Relaxed structures: TiVInC

In TiVInC, one In atom in 8 was replaced by Zn or Sn. All runs used one cell of 32 atoms, in which the atoms and the lattice relaxed.

TiVInC (P-3m1), relaxed in PBEsol:
{"group": "P-3m1", "cell": {"a": 3.051, "c": 13.697}, "sites": [["C", "1a", 0, 0, 0], ["C", "1b", 0, 0, 0.5], ["In", "2d", "1/3", "2/3", 0.2576], ["Ti", "2d", "1/3", "2/3", 0.918], ["V", "2d", "1/3", "2/3", 0.5741]]}

TiVInC (P-3m1), relaxed in r2SCAN+rVV10:
{"group": "P-3m1", "cell": {"a": 3.069, "c": 13.731}, "sites": [["C", "1a", 0, 0, 0], ["C", "1b", 0, 0, 0.5], ["In", "2d", "1/3", "2/3", 0.258], ["Ti", "2d", "1/3", "2/3", 0.9178], ["V", "2d", "1/3", "2/3", 0.5737]]}

TiVInC (P-3m1), relaxed in HISS:
{"group": "P-3m1", "cell": {"a": 3.068, "c": 13.569}, "sites": [["C", "1a", 0, 0, 0], ["C", "1b", 0, 0, 0.5], ["In", "2d", "1/3", "2/3", 0.7406], ["Ti", "2d", "1/3", "2/3", 0.0819], ["V", "2d", "1/3", "2/3", 0.4304]]}

TiVInC (P-3m1), relaxed in HSE06:
{"group": "P-3m1", "cell": {"a": 3.078, "c": 13.642}, "sites": [["C", "1a", 0, 0, 0], ["C", "1b", 0, 0, 0.5], ["In", "2d", "1/3", "2/3", 0.2591], ["Ti", "2d", "1/3", "2/3", 0.9182], ["V", "2d", "1/3", "2/3", 0.5705]]}

Zn substituting for In in TiVInC (P-3m1), 1 in 8, relaxed in r2SCAN:
{"group": "P3m1", "cell": {"a": 6.132, "c": 13.732}, "sites": [["C", "1b", "1/3", "2/3", 0.5028], ["C", "1b", "1/3", "2/3", 0.9975], ["C", "3d", 0.3331, 0.1666, 0.999], ["C", "3d", 0.3334, 0.1667, 0.501], ["In", "1c", "2/3", "1/3", 0.2581], ["In", "3d", 0.1668, 0.3335, 0.258], ["In", "3d", 0.5004, 0.0009, 0.742], ["Ti", "1a", 0, 0, 0.0815], ["Ti", "1c", "2/3", "1/3", 0.9174], ["Ti", "3d", 0.0009, 0.5005, 0.081], ["Ti", "3d", 0.165, 0.33, 0.9158], ["V", "1a", 0, 0, 0.4273], ["V", "1c", "2/3", "1/3", 0.5742], ["V", "3d", 0.0012, 0.5006, 0.4277], ["V", "3d", 0.1651, 0.3303, 0.5749], ["Zn", "1a", 0, 0, 0.7426]]}

Zn substituting for In in TiVInC (P-3m1), 1 in 8, relaxed in PBEsol:
{"group": "P3m1", "cell": {"a": 6.081, "c": 13.649}, "sites": [["C", "1b", "1/3", "2/3", 0.5027], ["C", "1b", "1/3", "2/3", 0.9974], ["C", "3d", 0.3331, 0.1665, 0.999], ["C", "3d", 0.3333, 0.1667, 0.5011], ["In", "1c", "2/3", "1/3", 0.2576], ["In", "3d", 0.1667, 0.3335, 0.2577], ["In", "3d", 0.5004, 0.0009, 0.7425], ["Ti", "1a", 0, 0, 0.0816], ["Ti", "1c", "2/3", "1/3", 0.9173], ["Ti", "3d", 0.001, 0.5005, 0.0811], ["Ti", "3d", 0.1651, 0.3301, 0.9157], ["V", "1a", 0, 0, 0.4266], ["V", "1c", "2/3", "1/3", 0.575], ["V", "3d", 0.001, 0.5005, 0.4269], ["V", "3d", 0.1653, 0.3306, 0.5757], ["Zn", "1a", 0, 0, 0.7427]]}

Zn substituting for In in TiVInC (P-3m1), 1 in 8, relaxed in r2SCAN+rVV10:
{"group": "P3m1", "cell": {"a": 6.112, "c": 13.691}, "sites": [["C", "1b", "1/3", "2/3", 0.5028], ["C", "1b", "1/3", "2/3", 0.9975], ["C", "3d", 0.3331, 0.1666, 0.999], ["C", "3d", 0.3334, 0.1667, 0.501], ["In", "1c", "2/3", "1/3", 0.258], ["In", "3d", 0.1668, 0.3335, 0.2579], ["In", "3d", 0.5004, 0.0009, 0.7421], ["Ti", "1a", 0, 0, 0.0818], ["Ti", "1c", "2/3", "1/3", 0.9171], ["Ti", "3d", 0.001, 0.5005, 0.0813], ["Ti", "3d", 0.165, 0.33, 0.9154], ["V", "1a", 0, 0, 0.4268], ["V", "1c", "2/3", "1/3", 0.5747], ["V", "3d", 0.0012, 0.5006, 0.4272], ["V", "3d", 0.1651, 0.3301, 0.5755], ["Zn", "1a", 0, 0, 0.7426]]}

Zn substituting for In in TiVInC (P-3m1), 1 in 8, relaxed in HSE06:
{"group": "P3m1", "cell": {"a": 6.106, "c": 13.671}, "sites": [["C", "1b", "1/3", "2/3", 0.5032], ["C", "1b", "1/3", "2/3", 0.9978], ["C", "3d", 0.3332, 0.1666, 0.9992], ["C", "3d", 0.334, 0.167, 0.5005], ["In", "1c", "2/3", "1/3", 0.2592], ["In", "3d", 0.1667, 0.3335, 0.2586], ["In", "3d", 0.5001, 0.0003, 0.7411], ["Ti", "1a", 0, 0, 0.0814], ["Ti", "1c", "2/3", "1/3", 0.9177], ["Ti", "3d", 0.0006, 0.5003, 0.081], ["Ti", "3d", 0.1651, 0.3301, 0.9165], ["V", "1a", 0, 0, 0.4284], ["V", "1c", "2/3", "1/3", 0.5727], ["V", "3d", 0.0019, 0.501, 0.4289], ["V", "3d", 0.1646, 0.3293, 0.5731], ["Zn", "1a", 0, 0, 0.7428]]}

Sn substituting for In in TiVInC (P-3m1), 1 in 8, relaxed in r2SCAN:
{"group": "P3m1", "cell": {"a": 6.176, "c": 13.7}, "sites": [["C", "1b", "1/3", "2/3", 0.501], ["C", "1b", "1/3", "2/3", 0.9995], ["C", "3d", 0.3324, 0.1662, 0.5005], ["C", "3d", 0.333, 0.1665, 0.9993], ["In", "1c", "2/3", "1/3", 0.2585], ["In", "3d", 0.1668, 0.3335, 0.2582], ["In", "3d", 0.5006, 0.0013, 0.7418], ["Sn", "1a", 0, 0, 0.7407], ["Ti", "1a", 0, 0, 0.0812], ["Ti", "1c", "2/3", "1/3", 0.9174], ["Ti", "3d", 0.0001, 0.5, 0.0814], ["Ti", "3d", 0.1669, 0.3339, 0.9168], ["V", "1a", 0, 0, 0.4276], ["V", "1c", "2/3", "1/3", 0.5727], ["V", "3d", 0.0001, 0.5, 0.428], ["V", "3d", 0.1662, 0.3324, 0.5744]]}

Sn substituting for In in TiVInC (P-3m1), 1 in 8, relaxed in PBEsol:
{"group": "P3m1", "cell": {"a": 6.113, "c": 13.642}, "sites": [["C", "1b", "1/3", "2/3", 0.5009], ["C", "1b", "1/3", "2/3", 0.9995], ["C", "3d", 0.3328, 0.1664, 0.5004], ["C", "3d", 0.333, 0.1665, 0.9994], ["In", "1c", "2/3", "1/3", 0.2579], ["In", "3d", 0.1667, 0.3335, 0.2577], ["In", "3d", 0.5005, 0.001, 0.7424], ["Sn", "1a", 0, 0, 0.7412], ["Ti", "1a", 0, 0, 0.0814], ["Ti", "1c", "2/3", "1/3", 0.9173], ["Ti", "3d", 0.0001, 0.5, 0.0815], ["Ti", "3d", 0.1669, 0.3337, 0.9169], ["V", "1a", 0, 0, 0.4263], ["V", "1c", "2/3", "1/3", 0.5742], ["V", "3d", 0.0002, 0.5001, 0.4266], ["V", "3d", 0.1661, 0.3323, 0.5756]]}

Sn substituting for In in TiVInC (P-3m1), 1 in 8, relaxed in r2SCAN+rVV10:
{"group": "P3m1", "cell": {"a": 6.155, "c": 13.661}, "sites": [["C", "1b", "1/3", "2/3", 0.501], ["C", "1b", "1/3", "2/3", 0.9995], ["C", "3d", 0.3325, 0.1662, 0.5004], ["C", "3d", 0.333, 0.1665, 0.9993], ["In", "1c", "2/3", "1/3", 0.2584], ["In", "3d", 0.1668, 0.3335, 0.2581], ["In", "3d", 0.5006, 0.0012, 0.7419], ["Sn", "1a", 0, 0, 0.7408], ["Ti", "1a", 0, 0, 0.0816], ["Ti", "1c", "2/3", "1/3", 0.9171], ["Ti", "3d", 0.0001, 0.5, 0.0818], ["Ti", "3d", 0.1669, 0.3339, 0.9165], ["V", "1a", 0, 0, 0.427], ["V", "1c", "2/3", "1/3", 0.5733], ["V", "3d", 0.0001, 0.5, 0.4274], ["V", "3d", 0.1662, 0.3324, 0.575]]}

Sn substituting for In in TiVInC (P-3m1), 1 in 8, relaxed in HISS:
{"group": "P3m1", "cell": {"a": 6.155, "c": 13.495}, "sites": [["C", "1b", "1/3", "2/3", 0.5023], ["C", "1b", "1/3", "2/3", 0.9996], ["C", "3d", 0.3207, 0.1604, 0.5004], ["C", "3d", 0.3328, 0.1664, 0.9991], ["In", "1c", "2/3", "1/3", 0.2598], ["In", "3d", 0.168, 0.336, 0.2593], ["In", "3d", 0.5016, 0.0031, 0.7406], ["Sn", "1a", 0, 0, 0.7397], ["Ti", "1a", 0, 0, 0.0809], ["Ti", "1c", "2/3", "1/3", 0.9172], ["Ti", "3d", 0.1672, 0.3343, 0.9166], ["Ti", "3d", 0.5001, 0.0002, 0.0813], ["V", "1a", 0, 0, 0.4287], ["V", "1c", "2/3", "1/3", 0.5653], ["V", "3d", 0.1675, 0.3351, 0.572], ["V", "3d", 0.5025, 0.005, 0.4329]]}

Sn substituting for In in TiVInC (P-3m1), 1 in 8, relaxed in HSE06:
{"group": "P3m1", "cell": {"a": 6.172, "c": 13.568}, "sites": [["C", "1b", "1/3", "2/3", 0.5016], ["C", "1b", "1/3", "2/3", 0.9995], ["C", "3d", 0.3306, 0.1653, 0.5005], ["C", "3d", 0.3329, 0.1665, 0.9992], ["In", "1c", "2/3", "1/3", 0.2597], ["In", "3d", 0.167, 0.334, 0.2592], ["In", "3d", 0.5008, 0.0017, 0.7407], ["Sn", "1a", 0, 0, 0.7396], ["Ti", "1a", 0, 0, 0.081], ["Ti", "1c", "2/3", "1/3", 0.9174], ["Ti", "3d", 0, 0.5, 0.0812], ["Ti", "3d", 0.167, 0.3339, 0.9167], ["V", "1a", 0, 0, 0.43], ["V", "1c", "2/3", "1/3", 0.5694], ["V", "3d", 0.1661, 0.3321, 0.5722], ["V", "3d", 0.5005, 0.001, 0.4308]]}
